Relaxed structures from a DFT study of these cases:
- the reaction Si(nPr)(OMe)3 → Si(nPr)(OMe)2* + OMe* (Si(nPr)(OMe)3 = trimethoxy(propyl)silane) on hydroxylated monoclinic ZrO2(-111), with 4.5 bridging OH per nm²
- the reaction O-H* + Si(nPr)(OMe)3 → O-Si(nPr)(OMe)2* + MeOH (Si(nPr)(OMe)3 = trimethoxy(propyl)silane) on hydroxylated monoclinic ZrO2(-111), with 4.5 bridging OH per nm²
- trimethoxy(propyl)silane adsorbed on hydroxylated monoclinic ZrO2(-111), with 4.5 bridging OH per nm²

They can include metastable forms and reference structures, such as a clean host or a free molecule. Learned potentials proposed many of the starting structures, and made any amorphous part.

A slab (C6H28O81SiZr36), relaxed in r2SCAN+rVV10 with the first 45 atoms held:
152
Lattice="11.9703 0 0 -4.9808 11.1149 0 0 0 32.5" pbc="T T F"
H 0.136 2.003 6.001
H 6.455 5.707 6.001
H 0.808 9.414 6
H 7.439 2.71 6.131
H 1.79 6.416 6.131
H -3.862 10.115 6.135
O -0.314 2.757 6.399
O 6.005 6.461 6.4
O 0.357 10.167 6.4
O 7.946 3.331 6.665
O 2.297 7.037 6.664
O -3.355 10.739 6.665
O 10.665 0.424 7.316
O 5.014 4.129 7.315
O -0.636 7.834 7.316
O 4.15 0.677 7.63
O 8.146 0.699 7.563
Zr 9.684 2.355 7.648
O -1.501 4.382 7.631
O 2.496 4.404 7.561
Zr 4.033 6.059 7.648
O -3.154 8.109 7.562
O 4.819 8.087 7.63
Zr -1.617 9.764 7.648
Zr 3.741 2.632 8.046
Zr -1.91 6.337 8.046
Zr 4.411 10.042 8.046
Zr 6.226 0.108 8.101
Zr 0.575 3.813 8.1
Zr 6.894 7.518 8.101
O 1.75 2.014 8.175
O 8.07 5.719 8.178
O 2.42 9.424 8.178
Zr 0.501 0.4 8.405
Zr 6.821 4.106 8.405
Zr 1.17 7.811 8.405
O 5.89 2.14 8.743
O 0.24 5.845 8.743
O 6.559 9.55 8.743
O -0.659 2.231 9.026
O 5.661 5.936 9.027
O 0.01 9.641 9.027
O 8.57 3.07 9.241
O 2.919 6.775 9.241
O -2.731 10.48 9.24
O 3.811 3.057 9.959
O -1.853 6.725 9.993
O 4.469 10.435 9.992
O 6.691 0.191 10.311
O 1.021 3.911 10.299
O 7.355 7.597 10.333
O 0.235 0.309 10.54
O 6.568 4.021 10.55
O 0.922 7.744 10.544
Zr 5.57 2.027 10.833
Zr -0.097 5.747 10.839
Zr 6.217 9.443 10.864
O 4.241 0.457 10.96
O -1.405 4.176 11.025
O 4.915 7.869 11.001
Zr -0.284 2.338 11.143
Zr 6.056 6.031 11.205
Zr 0.384 9.761 11.158
Zr -2.677 10.962 11.239
Zr 8.611 3.569 11.3
Zr 2.977 7.279 11.254
O 9.759 1.737 11.448
O -1.556 9.135 11.435
Zr 2.761 3.877 11.534
O 4.102 5.436 11.461
Zr 8.446 0.17 11.6
Zr -2.89 7.552 11.604
O 1.771 1.883 11.834
O 8.125 5.578 11.923
O 2.452 9.317 11.907
O 7.307 1.972 12.089
O 1.649 5.725 12.094
O -3.994 9.404 12.115
O 4.416 2.783 12.369
O -1.091 6.605 12.451
O 5.205 10.288 12.465
O -0.193 2.849 13.184
O 6.134 6.638 13.199
O 0.459 10.305 13.185
O 3.344 7.393 13.385
O -2.303 11.081 13.371
O 9.054 3.627 13.463
O 8.189 0.167 13.747
O 2.454 3.792 13.654
O 6.471 3.922 13.716
O -3.195 7.467 13.722
Zr 1.566 1.779 13.969
Zr 2.19 9.244 14.024
Zr 7.811 5.45 14.136
O 0.244 0.226 14.187
Zr 7.646 2.184 14.341
Zr 4.563 3.317 14.261
Zr 2.171 5.836 14.297
O 0.958 7.646 14.287
Zr -3.551 9.511 14.294
Zr -1.046 7.033 14.373
Zr 5.272 10.711 14.452
Zr -1.175 3.69 14.74
O 5.764 1.589 14.756
O 4.202 5.254 14.791
Zr 4.988 7.311 14.754
O -1.46 8.981 14.805
O 6.484 8.963 14.805
Zr -0.696 10.993 14.761
O 0.251 5.249 14.86
O 3.32 1.791 15.095
O -2.243 5.498 15.11
O 3.982 9.199 15.098
O 9.748 1.71 15.192
O 0.549 2.587 15.705
O 1.09 10.103 15.747
O 7.676 3.881 15.779
O 6.645 6.365 15.781
O 3.017 6.869 16.034
O -2.71 10.602 16.001
H 1.675 10.765 16.144
H 1.111 3.158 16.235
H 6.505 5.598 16.349
H 1.811 0.259 16.352
H 8.398 3.943 16.416
H 2.552 7.627 16.406
O 7.911 1.331 16.646
O 10.521 0.087 16.685
Si 9.614 1.53 16.94
O 10.158 3.222 16.92
H 5.945 1.71 17.039
H 7.033 9.877 17.129
H -1 4.991 17.536
C 6.881 1.644 17.592
C 6.166 10.319 17.614
H 5.474 9.525 17.901
C -1.247 4.018 17.963
H 7.065 2.607 18.071
H 6.804 0.866 18.35
H -0.34 3.552 18.353
H 6.491 10.865 18.499
H 10.013 4.16 18.778
C 9.559 1.458 18.852
H 3.363 10.747 18.87
H 8.966 2.325 19.166
H 10.555 1.662 19.262
C 8.976 0.213 19.552
H 4.802 10.649 19.833
H 7.344 1.215 20.584
C 8.19 0.562 20.811
H 2.819 10.785 21.304
H 8.826 1.091 21.525

A slab (C6H28O81SiZr36), relaxed in r2SCAN+rVV10 with the first 45 atoms held:
152
Lattice="11.9703 0 0 -4.9808 11.1149 0 0 0 32.5" pbc="T T F"
H 0.136 2.003 6.001
H 6.455 5.707 6.001
H 0.808 9.414 6
H 7.439 2.71 6.131
H 1.79 6.416 6.131
H -3.862 10.115 6.135
O -0.314 2.757 6.399
O 6.005 6.461 6.4
O 0.357 10.167 6.4
O 7.946 3.331 6.665
O 2.297 7.037 6.664
O -3.355 10.739 6.665
O 10.665 0.424 7.316
O 5.014 4.129 7.315
O -0.636 7.834 7.316
O 4.15 0.677 7.63
O 8.146 0.699 7.563
Zr 9.684 2.355 7.648
O -1.501 4.382 7.631
O 2.496 4.404 7.561
Zr 4.033 6.059 7.648
O -3.154 8.109 7.562
O 4.819 8.087 7.63
Zr -1.617 9.764 7.648
Zr 3.741 2.632 8.046
Zr -1.91 6.337 8.046
Zr 4.411 10.042 8.046
Zr 6.226 0.108 8.101
Zr 0.575 3.813 8.1
Zr 6.894 7.518 8.101
O 1.75 2.014 8.175
O 8.07 5.719 8.178
O 2.42 9.424 8.178
Zr 0.501 0.4 8.405
Zr 6.821 4.106 8.405
Zr 1.17 7.811 8.405
O 5.89 2.14 8.743
O 0.24 5.845 8.743
O 6.559 9.55 8.743
O -0.659 2.231 9.026
O 5.661 5.936 9.027
O 0.01 9.641 9.027
O 8.57 3.07 9.241
O 2.919 6.775 9.241
O -2.731 10.48 9.24
O 3.8 3.007 9.98
O -1.865 6.711 9.986
O 4.47 10.428 10.001
O 6.695 0.19 10.321
O 1.022 3.897 10.299
O 7.351 7.598 10.336
O 0.24 0.316 10.545
O 6.574 4.019 10.545
O 0.913 7.732 10.545
Zr 5.568 2.023 10.838
Zr -0.097 5.736 10.836
Zr 6.212 9.455 10.887
O 4.248 0.47 11.018
O -1.41 4.17 11.048
O 4.916 7.874 11.032
Zr -0.267 2.333 11.157
Zr 6.042 6.035 11.164
Zr 0.392 9.754 11.159
Zr 8.624 3.54 11.278
Zr 2.967 7.254 11.255
Zr -2.683 10.971 11.257
O 9.747 1.732 11.437
O 4.092 5.431 11.39
O -1.568 9.14 11.407
Zr 8.463 0.147 11.614
Zr 2.774 3.867 11.561
Zr -2.884 7.578 11.587
O 1.789 1.882 11.859
O 8.106 5.545 11.928
O 2.465 9.29 11.894
O 7.301 1.984 12.112
O 1.634 5.685 12.085
O -4.004 9.419 12.124
O 4.567 2.932 12.416
O -1.115 6.615 12.423
O 5.23 10.313 12.504
O -0.221 2.806 13.17
O 6.091 6.504 13.196
O 0.439 10.217 13.172
O 3.304 7.283 13.363
O -2.328 11.077 13.393
O 8.966 3.596 13.533
O 8.17 0.087 13.749
O 2.46 3.761 13.655
O -3.229 7.477 13.686
Zr 1.52 1.794 14.029
Zr 2.169 9.169 13.999
Zr 7.839 5.474 14.065
O 0.245 0.192 14.333
Zr 7.692 2.039 14.33
Zr 2.133 5.781 14.315
O 0.933 7.606 14.293
Zr -3.553 9.514 14.334
Zr 4.571 3.251 14.361
Zr -1.075 7.013 14.351
O 6.6 3.863 14.452
Zr 5.259 10.652 14.56
O 5.75 1.456 14.66
Zr -1.19 3.678 14.772
O 4.185 5.214 14.808
O 0.17 5.26 14.764
Zr 4.965 7.198 14.763
O -1.473 8.947 14.787
Zr -0.696 10.964 14.763
O 6.512 8.917 14.931
O 3.998 9.051 14.951
O 3.324 1.768 15.118
O -2.334 5.519 15.099
O 9.849 1.633 15.191
O 0.56 2.73 15.643
O 1.106 10.05 15.739
O 6.709 6.311 15.773
O 2.966 6.821 16.035
O -2.619 10.56 16.034
H 1.649 10.743 16.14
H 7.2 6.993 16.244
H 1.925 0.202 16.438
H 0.229 2.158 16.406
H 2.461 7.555 16.404
O 7.855 1.806 16.456
O 4.525 10.935 16.714
O 9.964 3.374 16.787
Si 9.628 1.593 17.013
H 7.212 2.099 17.105
H 3.861 9.057 17.163
O -0.625 1.406 17.387
H -1.334 5.217 17.374
H 6.885 10.518 17.641
C 3.995 10.019 17.651
C -1.592 4.257 17.822
H 3.023 10.362 18.024
C -0.075 0.369 18.16
H -0.721 3.851 18.341
H 0.97 0.61 18.379
H 9.566 4.417 18.534
H 4.666 9.893 18.505
H 7.613 3.282 18.735
C 9.112 1.71 18.872
H 6.943 1.67 18.966
H 11.378 0.264 19.12
C 7.769 2.333 19.265
H 9.168 0.729 19.352
H 9.903 2.286 19.363
C 7.645 2.589 20.763
H 6.678 3.022 21.027
H 8.425 3.275 21.099
H 7.765 1.659 21.324

A slab (C6H28O81SiZr36), relaxed in r2SCAN+rVV10 with the first 45 atoms held:
152
Lattice="11.9703 0 0 -4.9808 11.1149 0 0 0 32.5" pbc="T T F"
H 0.136 2.003 6.001
H 6.455 5.707 6.001
H 0.808 9.414 6
H 7.439 2.71 6.131
H 1.79 6.416 6.131
H -3.862 10.115 6.135
O -0.314 2.757 6.399
O 6.005 6.461 6.4
O 0.357 10.167 6.4
O 7.946 3.331 6.665
O 2.297 7.037 6.664
O -3.355 10.739 6.665
O 10.665 0.424 7.316
O 5.014 4.129 7.315
O -0.636 7.834 7.316
O 4.15 0.677 7.63
O 8.146 0.699 7.563
Zr 9.684 2.355 7.648
O -1.501 4.382 7.631
O 2.496 4.404 7.561
Zr 4.033 6.059 7.648
O -3.154 8.109 7.562
O 4.819 8.087 7.63
Zr -1.617 9.764 7.648
Zr 3.741 2.632 8.046
Zr -1.91 6.337 8.046
Zr 4.411 10.042 8.046
Zr 6.226 0.108 8.101
Zr 0.575 3.813 8.1
Zr 6.894 7.518 8.101
O 1.75 2.014 8.175
O 8.07 5.719 8.178
O 2.42 9.424 8.178
Zr 0.501 0.4 8.405
Zr 6.821 4.106 8.405
Zr 1.17 7.811 8.405
O 5.89 2.14 8.743
O 0.24 5.845 8.743
O 6.559 9.55 8.743
O -0.659 2.231 9.026
O 5.661 5.936 9.027
O 0.01 9.641 9.027
O 8.57 3.07 9.241
O 2.919 6.775 9.241
O -2.731 10.48 9.24
O 3.812 3.056 9.96
O -1.853 6.726 9.993
O 4.469 10.437 9.992
O 6.691 0.192 10.311
O 1.022 3.911 10.299
O 7.355 7.596 10.332
O 0.235 0.309 10.54
O 0.922 7.744 10.544
O 6.569 4.021 10.55
Zr 5.571 2.027 10.834
Zr -0.097 5.747 10.839
Zr 6.216 9.444 10.866
O 4.241 0.457 10.96
O -1.406 4.177 11.025
O 4.915 7.869 11
Zr -0.282 2.337 11.141
Zr 6.056 6.032 11.203
Zr 0.385 9.762 11.157
Zr -2.678 10.96 11.238
Zr 8.611 3.568 11.301
Zr 2.977 7.278 11.253
O 9.76 1.738 11.449
O -1.555 9.134 11.436
Zr 2.763 3.876 11.534
O 4.103 5.436 11.46
Zr 8.447 0.172 11.603
Zr -2.891 7.553 11.605
O 1.775 1.881 11.831
O 8.125 5.577 11.925
O 2.452 9.318 11.906
O 7.306 1.973 12.092
O 1.65 5.724 12.092
O -3.996 9.403 12.112
O 4.42 2.784 12.373
O -1.092 6.605 12.451
O 5.2 10.286 12.468
O -0.187 2.852 13.178
O 6.134 6.636 13.199
O 0.461 10.313 13.184
O 3.346 7.392 13.382
O -2.303 11.078 13.371
O 9.052 3.627 13.465
O 2.456 3.791 13.654
O 6.472 3.92 13.728
O -3.194 7.471 13.722
O 8.194 0.173 13.753
Zr 1.568 1.776 13.966
Zr 2.193 9.243 14.02
Zr 7.813 5.452 14.138
O 0.239 0.227 14.176
Zr 4.564 3.314 14.266
Zr 2.17 5.835 14.292
O 0.958 7.648 14.274
Zr -3.557 9.512 14.3
Zr 7.645 2.188 14.352
Zr -1.046 7.037 14.372
Zr 5.271 10.716 14.456
Zr -1.172 3.696 14.73
O 5.767 1.589 14.772
O 4.202 5.253 14.793
Zr 4.985 7.308 14.751
O -1.459 8.985 14.81
O 6.481 8.963 14.805
Zr -0.698 10.989 14.758
O 0.253 5.255 14.855
O 3.32 1.787 15.093
O -2.241 5.503 15.104
O 3.981 9.198 15.098
O 9.774 1.719 15.197
O 0.554 2.582 15.695
O 1.088 10.087 15.743
O 7.681 3.888 15.79
O 6.646 6.37 15.783
O 3.009 6.868 16.032
O -2.738 10.595 16.003
H 1.677 10.741 16.142
H 1.129 3.119 16.247
H 1.76 0.236 16.358
H 8.405 3.954 16.425
H 6.508 5.602 16.351
H 2.542 7.627 16.399
O 7.933 1.335 16.635
O 10.474 0.066 16.706
Si 9.623 1.558 16.94
O 10.184 3.253 16.901
H 5.948 1.381 17.112
H 6.41 9.408 17.13
H -0.297 4.581 17.399
C 6.906 1.522 17.611
C 5.815 10.156 17.652
C -1.142 4.076 17.874
H 6.931 2.535 18.011
H 4.904 9.687 18.032
H -1.834 4.838 18.237
H 7.01 0.797 18.42
H 6.393 10.564 18.48
H -0.775 3.484 18.71
C 9.658 1.459 18.854
H 9.316 0.46 19.142
H 10.726 1.451 19.114
H 8.813 3.447 19.265
C 8.957 2.485 19.765
H 7.951 2.132 19.997
H -1.27 3.111 20.908
C 9.699 2.707 21.079
H 9.817 1.763 21.617
H 9.166 3.401 21.732

A slab (C6H28O81SiZr36), relaxed in r2SCAN+rVV10 with the first 45 atoms held:
152
Lattice="11.9703 0 0 -4.9808 11.1149 0 0 0 32.5" pbc="T T F"
H 0.136 2.003 6.001
H 6.455 5.707 6.001
H 0.808 9.414 6
H 7.439 2.71 6.131
H 1.79 6.416 6.131
H -3.862 10.115 6.135
O -0.314 2.757 6.399
O 6.005 6.461 6.4
O 0.357 10.167 6.4
O 7.946 3.331 6.665
O 2.297 7.037 6.664
O -3.355 10.739 6.665
O 10.665 0.424 7.316
O 5.014 4.129 7.315
O -0.636 7.834 7.316
O 4.15 0.677 7.63
O 8.146 0.699 7.563
Zr 9.684 2.355 7.648
O -1.501 4.382 7.631
O 2.496 4.404 7.561
Zr 4.033 6.059 7.648
O -3.154 8.109 7.562
O 4.819 8.087 7.63
Zr -1.617 9.764 7.648
Zr 3.741 2.632 8.046
Zr -1.91 6.337 8.046
Zr 4.411 10.042 8.046
Zr 6.226 0.108 8.101
Zr 0.575 3.813 8.1
Zr 6.894 7.518 8.101
O 1.75 2.014 8.175
O 8.07 5.719 8.178
O 2.42 9.424 8.178
Zr 0.501 0.4 8.405
Zr 6.821 4.106 8.405
Zr 1.17 7.811 8.405
O 5.89 2.14 8.743
O 0.24 5.845 8.743
O 6.559 9.55 8.743
O -0.659 2.231 9.026
O 5.661 5.936 9.027
O 0.01 9.641 9.027
O 8.57 3.07 9.241
O 2.919 6.775 9.241
O -2.731 10.48 9.24
O 3.795 3.018 9.975
O -1.865 6.7 10.004
O 4.473 10.424 9.992
O 6.683 0.179 10.303
O 1.02 3.91 10.313
O 7.363 7.597 10.339
O 0.242 0.305 10.544
O 6.57 4.028 10.541
O 0.912 7.727 10.545
Zr 5.566 2.027 10.837
Zr -0.111 5.743 10.867
Zr 6.233 9.441 10.86
O 4.253 0.464 11.035
O 4.919 7.883 11.02
Zr -0.269 2.332 11.145
O -1.41 4.163 11.061
Zr 6.043 6.044 11.168
Zr 0.391 9.743 11.164
Zr -2.675 10.954 11.248
Zr 8.612 3.531 11.288
Zr 2.969 7.271 11.25
O 9.753 1.722 11.431
O 4.084 5.453 11.395
O -1.567 9.127 11.401
Zr 8.426 0.161 11.579
Zr 2.776 3.883 11.56
Zr -2.86 7.551 11.631
O 1.804 1.872 11.837
O 8.097 5.547 11.935
O 2.458 9.294 11.886
O 7.291 1.979 12.068
O 1.65 5.714 12.11
O -3.992 9.397 12.132
O 4.564 2.965 12.398
O -1.103 6.6 12.489
O 5.225 10.31 12.466
O -0.188 2.802 13.162
O 6.068 6.507 13.194
O 0.431 10.154 13.186
O 3.312 7.376 13.393
O -2.304 11.077 13.385
O 8.925 3.584 13.5
O 8.129 0.062 13.692
O 2.452 3.747 13.656
O -3.23 7.443 13.746
Zr 1.565 1.767 13.983
Zr 2.174 9.189 14.025
Zr 7.8 5.45 14.058
O 0.259 0.192 14.247
Zr 4.573 3.253 14.345
Zr 2.126 5.798 14.306
Zr -3.548 9.501 14.326
Zr 7.711 2.002 14.417
O 0.936 7.589 14.387
Zr 5.261 10.722 14.412
O 5.69 1.427 14.533
O 6.589 3.852 14.517
Zr -1.075 6.958 14.487
Zr -1.237 3.552 14.727
O 0.206 5.145 14.759
O 4.168 5.236 14.77
Zr 4.943 7.261 14.781
O -1.475 8.933 14.788
Zr -0.687 10.966 14.753
O 6.501 8.941 14.894
O 9.829 1.615 14.977
O 3.304 1.791 15.147
O -2.373 5.388 15.105
O 3.992 9.188 15.102
O 0.514 2.533 15.702
O 6.691 6.373 15.761
O 1.111 10.106 15.757
O -2.66 10.559 16.033
O 3.038 6.846 16.052
H 7.157 7.164 16.058
H 1.666 10.803 16.145
H 1.012 3.18 16.211
H 1.871 0.215 16.399
O 7.612 1.722 16.443
H 2.599 7.62 16.424
H 6.755 1.909 16.836
O -0.929 6.716 16.864
O -1.432 3.959 17.033
H 0.238 8.413 17.022
H 7.609 4.241 17.401
H -0.733 2.115 17.638
C -0.556 7.926 17.585
H -1.415 8.597 17.626
H 9.461 2.301 17.663
H 8.281 6.648 17.716
Si -1.582 5.462 17.767
C 10.414 2.779 17.889
H 1.239 5.604 18.174
H 5.872 5.846 18.164
C 7.684 4.691 18.395
C 8.682 5.856 18.355
H -0.218 7.671 18.589
H 0.885 3.962 18.77
H 10.472 3.078 18.936
H 5.62 4.276 18.928
C 6.302 5.127 18.864
C 0.755 5.031 18.973
H 8.063 3.907 19.059
O -0.626 5.356 19.096
H 8.785 6.298 19.353
H 1.243 5.266 19.918
H 6.351 5.591 19.853

A slab (C6H28O81SiZr36), relaxed in r2SCAN+rVV10 with the first 45 atoms held:
152
Lattice="11.9703 0 0 -4.9808 11.1149 0 0 0 32.5" pbc="T T F"
H 0.136 2.003 6.001
H 6.455 5.707 6.001
H 0.808 9.414 6
H 7.439 2.71 6.131
H 1.79 6.416 6.131
H -3.862 10.115 6.135
O -0.314 2.757 6.399
O 6.005 6.461 6.4
O 0.357 10.167 6.4
O 7.946 3.331 6.665
O 2.297 7.037 6.664
O -3.355 10.739 6.665
O 10.665 0.424 7.316
O 5.014 4.129 7.315
O -0.636 7.834 7.316
O 4.15 0.677 7.63
O 8.146 0.699 7.563
Zr 9.684 2.355 7.648
O -1.501 4.382 7.631
O 2.496 4.404 7.561
Zr 4.033 6.059 7.648
O -3.154 8.109 7.562
O 4.819 8.087 7.63
Zr -1.617 9.764 7.648
Zr 3.741 2.632 8.046
Zr -1.91 6.337 8.046
Zr 4.411 10.042 8.046
Zr 6.226 0.108 8.101
Zr 0.575 3.813 8.1
Zr 6.894 7.518 8.101
O 1.75 2.014 8.175
O 8.07 5.719 8.178
O 2.42 9.424 8.178
Zr 0.501 0.4 8.405
Zr 6.821 4.106 8.405
Zr 1.17 7.811 8.405
O 5.89 2.14 8.743
O 0.24 5.845 8.743
O 6.559 9.55 8.743
O -0.659 2.231 9.026
O 5.661 5.936 9.027
O 0.01 9.641 9.027
O 8.57 3.07 9.241
O 2.919 6.775 9.241
O -2.731 10.48 9.24
O 3.801 3.018 9.99
O -1.85 6.735 9.973
O 4.463 10.417 10
O 6.694 0.192 10.333
O 1.035 3.885 10.303
O 7.343 7.617 10.315
O 0.247 0.321 10.545
O 6.558 4.013 10.544
O 0.915 7.732 10.547
Zr -0.085 5.731 10.834
Zr 5.564 2.031 10.854
Zr 6.213 9.452 10.865
O 4.247 0.47 11.001
O -1.402 4.165 11.004
O 4.91 7.872 11.039
Zr -0.28 2.338 11.163
Zr 8.623 3.55 11.247
Zr 6.042 6.044 11.153
Zr 0.395 9.753 11.172
Zr 2.963 7.246 11.281
Zr -2.676 10.975 11.253
O 9.742 1.724 11.411
O 4.101 5.428 11.432
O -1.555 9.148 11.424
Zr 8.443 0.15 11.62
Zr 2.775 3.867 11.583
Zr -2.879 7.58 11.557
O 8.107 5.581 11.839
O 1.786 1.885 11.889
O 2.457 9.27 11.911
O 7.309 1.99 12.124
O 1.642 5.683 12.07
O -3.994 9.421 12.11
O -1.137 6.581 12.403
O 4.543 2.889 12.46
O 5.227 10.309 12.48
O -0.216 2.819 13.187
O 6.124 6.542 13.18
O 0.443 10.282 13.19
O 9.001 3.667 13.381
O -2.306 11.091 13.393
O 3.321 7.298 13.457
O 8.087 0.048 13.731
O 2.478 3.783 13.707
O -3.197 7.463 13.659
Zr 1.526 1.789 14.019
Zr 7.879 5.474 13.979
Zr 2.182 9.169 14.031
O 6.58 3.893 14.219
O 0.89 7.6 14.174
O 0.278 0.19 14.32
Zr 7.753 2.089 14.319
Zr -1.08 6.971 14.334
Zr -3.513 9.509 14.301
Zr 4.594 3.313 14.401
Zr 2.076 5.785 14.367
Zr 5.264 10.673 14.474
O 0.11 5.18 14.745
O 9.836 1.537 14.786
Zr -1.352 3.567 14.755
Zr 5.068 7.254 14.769
O -1.474 8.938 14.793
O 6.554 8.871 14.841
Zr -0.674 10.979 14.779
O 5.835 1.524 14.898
O 4.183 5.292 14.974
O 3.986 9.102 15.037
O 3.327 1.788 15.115
O -2.344 5.48 15.118
O 6.833 6.21 15.711
O 0.417 2.632 15.768
O 1.044 9.974 15.773
O 8.628 3.15 16.034
O -2.62 10.574 16.037
H 0.929 3.318 16.211
H 7.344 6.834 16.234
O 2.293 6.536 16.26
H 1.566 10.616 16.266
H 1.918 0.239 16.392
H 8.171 3.92 16.393
H 1.609 7.145 16.557
O 5.447 10.514 16.897
O 5.056 7.783 17.1
H -0.517 1.176 17.237
H 8 8.713 17.349
H 9.693 1.283 17.37
C 10.562 0.671 17.604
H 3.913 6.176 17.668
H 5.682 5.933 17.814
Si 5.674 9.15 17.829
C 4.857 6.625 17.97
C 7.438 8.848 18.283
H 2.924 8.907 18.436
H -1.828 9.425 18.424
H -3.841 10.871 18.597
H 10.627 0.496 18.678
H 7.477 7.883 18.807
H 3.198 10.625 18.811
H 4.814 6.949 19.009
C 3.407 9.6 19.133
C -3.81 9.911 19.12
O 4.814 9.375 19.201
C -2.357 9.529 19.374
H -2.294 8.578 19.908
H -1.841 10.284 19.971
H 2.99 9.454 20.129
H -4.339 10.054 20.067

A slab (C6H28O81SiZr36), relaxed in r2SCAN+rVV10 with the first 45 atoms held:
152
Lattice="11.9703 0 0 -4.9808 11.1149 0 0 0 32.5" pbc="T T F"
H 0.136 2.003 6.001
H 6.455 5.707 6.001
H 0.808 9.414 6
H 7.439 2.71 6.131
H 1.79 6.416 6.131
H -3.862 10.115 6.135
O -0.314 2.757 6.399
O 6.005 6.461 6.4
O 0.357 10.167 6.4
O 7.946 3.331 6.665
O 2.297 7.037 6.664
O -3.355 10.739 6.665
O 10.665 0.424 7.316
O 5.014 4.129 7.315
O -0.636 7.834 7.316
O 4.15 0.677 7.63
O 8.146 0.699 7.563
Zr 9.684 2.355 7.648
O -1.501 4.382 7.631
O 2.496 4.404 7.561
Zr 4.033 6.059 7.648
O -3.154 8.109 7.562
O 4.819 8.087 7.63
Zr -1.617 9.764 7.648
Zr 3.741 2.632 8.046
Zr -1.91 6.337 8.046
Zr 4.411 10.042 8.046
Zr 6.226 0.108 8.101
Zr 0.575 3.813 8.1
Zr 6.894 7.518 8.101
O 1.75 2.014 8.175
O 8.07 5.719 8.178
O 2.42 9.424 8.178
Zr 0.501 0.4 8.405
Zr 6.821 4.106 8.405
Zr 1.17 7.811 8.405
O 5.89 2.14 8.743
O 0.24 5.845 8.743
O 6.559 9.55 8.743
O -0.659 2.231 9.026
O 5.661 5.936 9.027
O 0.01 9.641 9.027
O 8.57 3.07 9.241
O 2.919 6.775 9.241
O -2.731 10.48 9.24
O 3.798 3.005 9.981
O -1.865 6.707 9.988
O 4.469 10.428 9.997
O 6.693 0.19 10.32
O 1.022 3.896 10.302
O 7.352 7.596 10.334
O 0.241 0.315 10.545
O 6.574 4.019 10.544
O 0.913 7.73 10.545
Zr 5.566 2.023 10.837
Zr -0.095 5.736 10.839
Zr 6.213 9.453 10.884
O 4.247 0.47 11.025
O 4.916 7.874 11.031
O -1.408 4.169 11.055
Zr -0.268 2.333 11.158
Zr 6.042 6.036 11.164
Zr 0.39 9.753 11.159
Zr 8.624 3.541 11.278
Zr 2.967 7.252 11.255
Zr -2.686 10.968 11.26
O 9.744 1.733 11.434
O 4.091 5.431 11.39
O -1.569 9.139 11.403
Zr 8.46 0.147 11.608
Zr 2.772 3.867 11.566
Zr -2.882 7.577 11.589
O 1.786 1.881 11.866
O 8.106 5.544 11.928
O 2.464 9.288 11.894
O 7.296 1.986 12.111
O 1.636 5.686 12.09
O -4.004 9.414 12.126
O 4.574 2.941 12.415
O -1.109 6.618 12.426
O 5.228 10.318 12.49
O -0.23 2.792 13.178
O 6.097 6.507 13.191
O 0.435 10.207 13.173
O 3.308 7.283 13.368
O -2.339 11.07 13.397
O 8.953 3.597 13.531
O 8.17 0.088 13.741
O 2.459 3.756 13.659
O -3.228 7.467 13.687
Zr 1.514 1.788 14.038
Zr 2.165 9.169 14.001
Zr 7.842 5.485 14.066
Zr 7.691 2.039 14.327
Zr 2.142 5.778 14.328
O 0.942 7.599 14.316
Zr -3.558 9.499 14.346
O 0.247 0.181 14.365
Zr 4.568 3.242 14.361
Zr -1.069 7.003 14.357
O 6.606 3.862 14.517
Zr 5.252 10.65 14.541
O 5.747 1.449 14.649
Zr -1.193 3.67 14.78
O 0.179 5.249 14.766
O 4.191 5.201 14.82
Zr 4.967 7.222 14.756
O -1.469 8.938 14.774
Zr -0.7 10.956 14.763
O 6.483 8.898 14.858
O 3.974 9.067 14.972
O 3.321 1.764 15.121
O -2.326 5.504 15.093
O 9.847 1.627 15.196
O 0.552 2.722 15.654
O 1.104 10.055 15.745
O 6.677 6.305 15.781
O 3.002 6.819 16.042
O -2.599 10.548 16.035
H 1.648 10.756 16.128
H 6.417 5.525 16.285
H 1.954 0.193 16.441
O 7.853 1.78 16.441
H 0.209 2.183 16.437
H 2.527 7.574 16.408
O 4.606 10.917 16.703
O 9.939 3.36 16.788
Si 9.622 1.573 17.021
H 7.172 1.904 17.105
H -1.162 5.127 17.376
O -0.638 1.475 17.467
H 4.962 9.037 17.462
H 3.258 9.534 17.453
H 7.009 10.606 17.453
C 4.283 9.881 17.613
C -1.662 4.265 17.821
C -0.009 0.383 18.091
H 1.018 0.668 18.337
H 9.42 4.622 18.349
H -0.979 3.78 18.521
H 4.385 10.222 18.642
H 7.251 0.331 18.696
C 9.019 1.602 18.857
H 6.89 2.035 18.927
H 11.468 0.11 19.03
C 7.578 1.231 19.23
H 9.216 2.598 19.265
H 9.685 0.958 19.441
C 7.39 1.007 20.726
H 6.354 0.776 20.979
H 8.012 0.177 21.069
H 7.688 1.894 21.29
